Relaxed surfaces of CoTe (P-3m1)

Miller indices refer to the conventional cell with roughly a = 3.9 Å, c = 6.8 Å. A slab's termination, or an adsorbate's site, needn't be the most stable one. Unless it was free, the lattice is the bulk crystal's, which may come from another functional.

A (0001) slab with H added as an adsorbate (16 Co, 1 H and 16 Te atoms, net moment 1.3 μB), relaxed in r2SCAN with the first 16 atoms held:
33
Lattice="-7.7266 0 0 -3.8633 -6.8551 0 0 0 25.5896" pbc="T T F"
Te -7.727 -4.646 5.889
Te -3.863 -4.646 5.889
Te -5.795 -1.285 5.958
Te -1.932 -1.285 5.958
Co -9.658 -5.839 7.14
Co -5.795 -5.839 7.14
Co -7.727 -2.446 7.157
Co -3.863 -2.446 7.157
Co -7.727 -4.753 8.48
Co -3.863 -4.753 8.48
Co -5.795 -1.291 8.463
Co -1.932 -1.291 8.463
Te -9.658 -5.946 9.734
Te -5.795 -5.946 9.734
Te -7.727 -2.451 9.666
Te -3.863 -2.451 9.666
Te -1.987 -1.316 13.323
Te -5.815 -1.423 13.383
Te -7.662 -4.856 13.464
Te -3.812 -4.885 13.471
Co -9.577 -6.072 14.649
Co -3.903 -2.585 14.65
Co -7.839 -2.548 14.616
Co -5.728 -6.078 14.691
H -2.346 -2.993 15.236
Co -2.025 -1.58 15.889
Co -7.584 -4.887 16.013
Co -3.82 -4.834 16.02
Co -5.869 -1.578 15.964
Te -9.599 -6.083 17.118
Te -5.717 -6.189 17.195
Te -7.809 -2.656 17.234
Te -3.935 -2.632 17.31

A (0001) slab with H added as an adsorbate (16 Co, 1 H and 16 Te atoms, net moment 1.6 μB), relaxed in r2SCAN with the first 16 atoms held:
33
Lattice="-7.7266 0 0 -3.8633 -6.8551 0 0 0 25.5896" pbc="T T F"
Te -7.727 -4.646 5.889
Te -3.863 -4.646 5.889
Te -5.795 -1.285 5.958
Te -1.932 -1.285 5.958
Co -9.658 -5.839 7.14
Co -5.795 -5.839 7.14
Co -7.727 -2.446 7.157
Co -3.863 -2.446 7.157
Co -7.727 -4.753 8.48
Co -3.863 -4.753 8.48
Co -5.795 -1.291 8.463
Co -1.932 -1.291 8.463
Te -9.658 -5.946 9.734
Te -5.795 -5.946 9.734
Te -7.727 -2.451 9.666
Te -3.863 -2.451 9.666
Te -7.824 -4.794 13.409
Te -3.972 -4.779 13.417
Te -5.657 -1.365 13.359
Te -1.796 -1.36 13.5
Co -9.806 -6.005 14.577
Co -7.529 -2.536 14.62
Co -5.928 -5.967 14.652
Co -3.715 -2.527 14.651
Co -7.838 -4.881 15.904
Co -3.943 -4.864 15.923
Co -5.651 -1.447 15.965
Co -1.791 -1.411 16.108
Te -9.733 -6.04 17.143
Te -5.88 -5.941 17.205
Te -7.587 -2.699 17.172
Te -3.799 -2.676 17.214
H -1.655 -1.314 17.576

A (0001) slab (16 Co and 16 Te atoms, net moment 2.5 μB), relaxed in r2SCAN with the first 16 atoms held:
32
Lattice="-7.7266 0 0 -3.8633 -6.8551 0 0 0 25.5896" pbc="T T F"
Te -7.727 -4.646 5.889
Te -3.863 -4.646 5.889
Te -5.795 -1.285 5.958
Te -1.932 -1.285 5.958
Co -9.658 -5.839 7.14
Co -5.795 -5.839 7.14
Co -7.727 -2.446 7.157
Co -3.863 -2.446 7.157
Co -7.727 -4.753 8.48
Co -3.863 -4.753 8.48
Co -5.795 -1.291 8.463
Co -1.932 -1.291 8.463
Te -9.658 -5.946 9.734
Te -5.795 -5.946 9.734
Te -7.727 -2.451 9.666
Te -3.863 -2.451 9.666
Te -5.841 -1.345 13.392
Te -1.978 -1.346 13.393
Te -7.608 -4.813 13.452
Te -3.743 -4.814 13.454
Co -7.809 -2.534 14.624
Co -3.948 -2.534 14.625
Co -9.522 -5.994 14.654
Co -5.659 -5.992 14.653
Co -7.516 -4.864 16.008
Co -3.653 -4.864 16.009
Co -5.883 -1.491 15.977
Co -2.022 -1.492 15.976
Te -9.484 -6.073 17.169
Te -5.621 -6.074 17.168
Te -7.778 -2.645 17.22
Te -3.915 -2.646 17.222

A (0001) slab with CO added as an adsorbate (1 C, 16 Co, 1 O and 16 Te atoms, net moment 2.1 μB), relaxed in r2SCAN with the first 16 atoms held:
34
Lattice="-7.7266 0 0 -3.8633 -6.8551 0 0 0 25.5896" pbc="T T F"
Te -7.727 -4.646 5.889
Te -3.863 -4.646 5.889
Te -5.795 -1.285 5.958
Te -1.932 -1.285 5.958
Co -9.658 -5.839 7.14
Co -5.795 -5.839 7.14
Co -7.727 -2.446 7.157
Co -3.863 -2.446 7.157
Co -7.727 -4.753 8.48
Co -3.863 -4.753 8.48
Co -5.795 -1.291 8.463
Co -1.932 -1.291 8.463
Te -9.658 -5.946 9.734
Te -5.795 -5.946 9.734
Te -7.727 -2.451 9.666
Te -3.863 -2.451 9.666
Te -7.625 -4.756 13.418
Te -2.061 -1.354 13.413
Te -5.895 -1.34 13.417
Te -3.765 -4.787 13.476
Co -9.486 -5.969 14.629
Co -5.689 -5.977 14.636
Co -7.88 -2.508 14.638
Co -4.018 -2.512 14.669
Co -7.587 -4.885 16.006
Co -3.782 -4.855 15.969
Co -5.925 -1.453 16.006
Co -2.092 -1.462 16.01
Te -5.676 -6.055 17.212
Te -9.615 -6.041 17.179
Te -3.971 -2.658 17.25
Te -7.829 -2.634 17.213
C -4.749 -0.78 20.566
O -3.771 -0.273 20.804

A (0001) slab (16 Co and 16 Te atoms, net moment 2.1 μB), relaxed in r2SCAN with the first 16 atoms held:
32
Lattice="-7.7266 0 0 -3.8633 -6.8551 0 0 0 25.5896" pbc="T T F"
Te -7.727 -4.646 5.889
Te -3.863 -4.646 5.889
Te -5.795 -1.285 5.958
Te -1.932 -1.285 5.958
Co -9.658 -5.839 7.14
Co -5.795 -5.839 7.14
Co -7.727 -2.446 7.157
Co -3.863 -2.446 7.157
Co -7.727 -4.753 8.48
Co -3.863 -4.753 8.48
Co -5.795 -1.291 8.463
Co -1.932 -1.291 8.463
Te -9.658 -5.946 9.734
Te -5.795 -5.946 9.734
Te -7.727 -2.451 9.666
Te -3.863 -2.451 9.666
Te -7.625 -4.756 13.418
Te -2.061 -1.354 13.413
Te -5.895 -1.34 13.417
Te -3.765 -4.787 13.476
Co -9.486 -5.969 14.629
Co -5.689 -5.977 14.636
Co -7.88 -2.508 14.638
Co -4.018 -2.512 14.669
Co -7.587 -4.885 16.006
Co -3.782 -4.855 15.969
Co -5.925 -1.453 16.006
Co -2.092 -1.462 16.01
Te -5.676 -6.055 17.212
Te -9.615 -6.041 17.179
Te -3.971 -2.658 17.25
Te -7.829 -2.634 17.213

A (0001) slab with H added as an adsorbate (16 Co, 1 H and 16 Te atoms, net moment 0.9 μB), relaxed in r2SCAN with the first 16 atoms held:
33
Lattice="-7.7266 0 0 -3.8633 -6.8551 0 0 0 25.5896" pbc="T T F"
Te -7.727 -4.646 5.889
Te -3.863 -4.646 5.889
Te -5.795 -1.285 5.958
Te -1.932 -1.285 5.958
Co -9.658 -5.839 7.14
Co -5.795 -5.839 7.14
Co -7.727 -2.446 7.157
Co -3.863 -2.446 7.157
Co -7.727 -4.753 8.48
Co -3.863 -4.753 8.48
Co -5.795 -1.291 8.463
Co -1.932 -1.291 8.463
Te -9.658 -5.946 9.734
Te -5.795 -5.946 9.734
Te -7.727 -2.451 9.666
Te -3.863 -2.451 9.666
Te -3.813 -4.873 13.399
Te -5.705 -1.513 13.387
Te -1.863 -1.452 13.369
Te -7.784 -4.996 13.502
Co -5.673 -6.07 14.604
Co -7.668 -2.661 14.587
Co -3.748 -2.607 14.615
Co -9.74 -6.139 14.745
H -6.901 -0.429 15.377
Co -5.806 -1.444 15.944
Co -7.69 -4.973 15.972
Co -3.839 -4.864 16.018
Co -1.881 -1.586 15.977
Te -5.779 -6.169 17.159
Te -7.675 -2.726 17.169
Te -3.914 -2.607 17.188
Te -9.57 -6.042 17.262

A (0001) slab (16 Co and 16 Te atoms, net moment 2.1 μB), relaxed in r2SCAN with the first 16 atoms held:
32
Lattice="-7.7266 0 0 -3.8633 -6.8551 0 0 0 25.5896" pbc="T T F"
Te -7.727 -4.646 5.889
Te -3.863 -4.646 5.889
Te -5.795 -1.285 5.958
Te -1.932 -1.285 5.958
Co -9.658 -5.839 7.14
Co -5.795 -5.839 7.14
Co -7.727 -2.446 7.157
Co -3.863 -2.446 7.157
Co -7.727 -4.753 8.48
Co -3.863 -4.753 8.48
Co -5.795 -1.291 8.463
Co -1.932 -1.291 8.463
Te -9.658 -5.946 9.734
Te -5.795 -5.946 9.734
Te -7.727 -2.451 9.666
Te -3.863 -2.451 9.666
Te -3.881 -4.747 13.41
Te -5.83 -1.346 13.403
Te -1.936 -1.329 13.413
Te -7.747 -4.776 13.466
Co -9.672 -5.954 14.632
Co -5.743 -5.943 14.627
Co -3.844 -2.483 14.635
Co -7.712 -2.492 14.666
Co -7.768 -4.857 15.96
Co -3.853 -4.888 16
Co -5.799 -1.457 16
Co -1.908 -1.464 16.002
Te -9.661 -6.044 17.209
Te -5.875 -6.035 17.176
Te -7.754 -2.65 17.246
Te -3.888 -2.625 17.21
